Relaxed structures: In0.875Al0.125As/AlSb on InP0.6875Sb0.3125(001)

Each layer is strained to the substrate's lattice, and an alloy is one quasirandom cell.

A superlattice of the two layers (Al27As24In21Sb24), relaxed in r2SCAN:
96
Lattice="8.6069 0 0 0 8.6069 0 0 0 36.6218" pbc="T T T"
In 0.002 0.004 0.703
In 4.302 0.004 0.694
In 0 4.299 0.7
Al 4.3 4.299 0.725
As 2.246 4.291 2.138
As 6.358 4.299 2.122
As 2.153 0.013 2.22
As 6.453 0.006 2.206
In 2.168 2.171 3.736
In 6.439 2.171 3.703
In 2.167 6.438 3.689
In 6.438 6.437 3.683
As 8.587 2.16 5.235
As 8.603 6.445 5.188
As 4.306 6.455 5.216
As 4.324 2.152 5.264
In 8.58 4.324 6.743
In 4.329 4.325 6.751
In 4.328 8.585 6.757
In 8.58 8.584 6.751
As 2.159 -0.001 8.243
As 2.15 4.304 8.214
As 6.456 4.407 8.311
As 6.443 8.502 8.338
In 2.174 2.169 9.739
In 6.436 2.167 9.737
In 2.172 6.439 9.74
Al 6.438 6.437 9.739
As 8.504 6.454 11.113
As 0 2.149 11.209
As 4.408 6.354 11.2
As 4.307 2.25 11.294
Al 4.325 4.324 12.662
In 8.588 4.328 12.671
In 4.324 8.582 12.668
In 8.586 8.579 12.673
As 2.257 4.327 14.057
As 6.349 4.309 14.104
As 2.154 8.587 14.157
As 6.453 8.603 14.205
In 2.173 2.179 15.619
In 6.434 2.179 15.666
In 2.174 6.429 15.66
In 6.434 6.429 15.677
As 0.013 2.172 17.169
As 4.29 2.157 17.215
As 0.006 6.435 17.187
As 4.298 6.451 17.235
Al 0.005 0.004 18.464
Al 4.299 0.004 18.506
Al 0.005 4.3 18.498
Al 4.298 4.3 18.518
Sb 2.141 0.002 20.046
Sb 6.466 0.004 20.037
Sb 2.146 4.302 20.064
Sb 6.461 4.301 20.054
Al 2.148 2.149 21.609
Al 6.46 2.149 21.604
Al 2.148 6.459 21.607
Al 6.46 6.459 21.599
Sb 4.305 2.15 23.162
Sb 8.606 2.151 23.169
Sb 4.306 6.458 23.16
Sb 8.605 6.457 23.167
Al -0.001 0 24.725
Al 4.304 0 24.722
Al -0.001 4.304 24.724
Al 4.304 4.304 24.721
Sb 2.152 0 26.28
Sb 6.455 0 26.281
Sb 2.151 4.304 26.283
Sb 6.456 4.304 26.284
Al 2.149 2.149 27.841
Al 6.458 2.15 27.841
Al 2.149 6.458 27.84
Al 6.458 6.458 27.841
Sb 0 2.143 29.407
Sb 4.304 2.149 29.393
Sb 0 6.464 29.406
Sb 4.304 6.458 29.392
Al 4.304 4.304 30.942
Al 0 0 30.987
Al 4.304 0 30.954
Al 0 4.304 30.951
Sb 2.172 0 32.534
Sb 6.436 -0.001 32.536
Sb 2.156 4.304 32.499
Sb 6.451 4.305 32.501
Al 2.177 2.168 34.076
Al 6.43 2.168 34.078
Al 2.177 6.44 34.078
Al 6.43 6.44 34.082
Sb 0.001 2.151 35.568
Sb 0.003 6.456 35.575
Sb 4.302 2.248 35.663
Sb 4.301 6.358 35.67
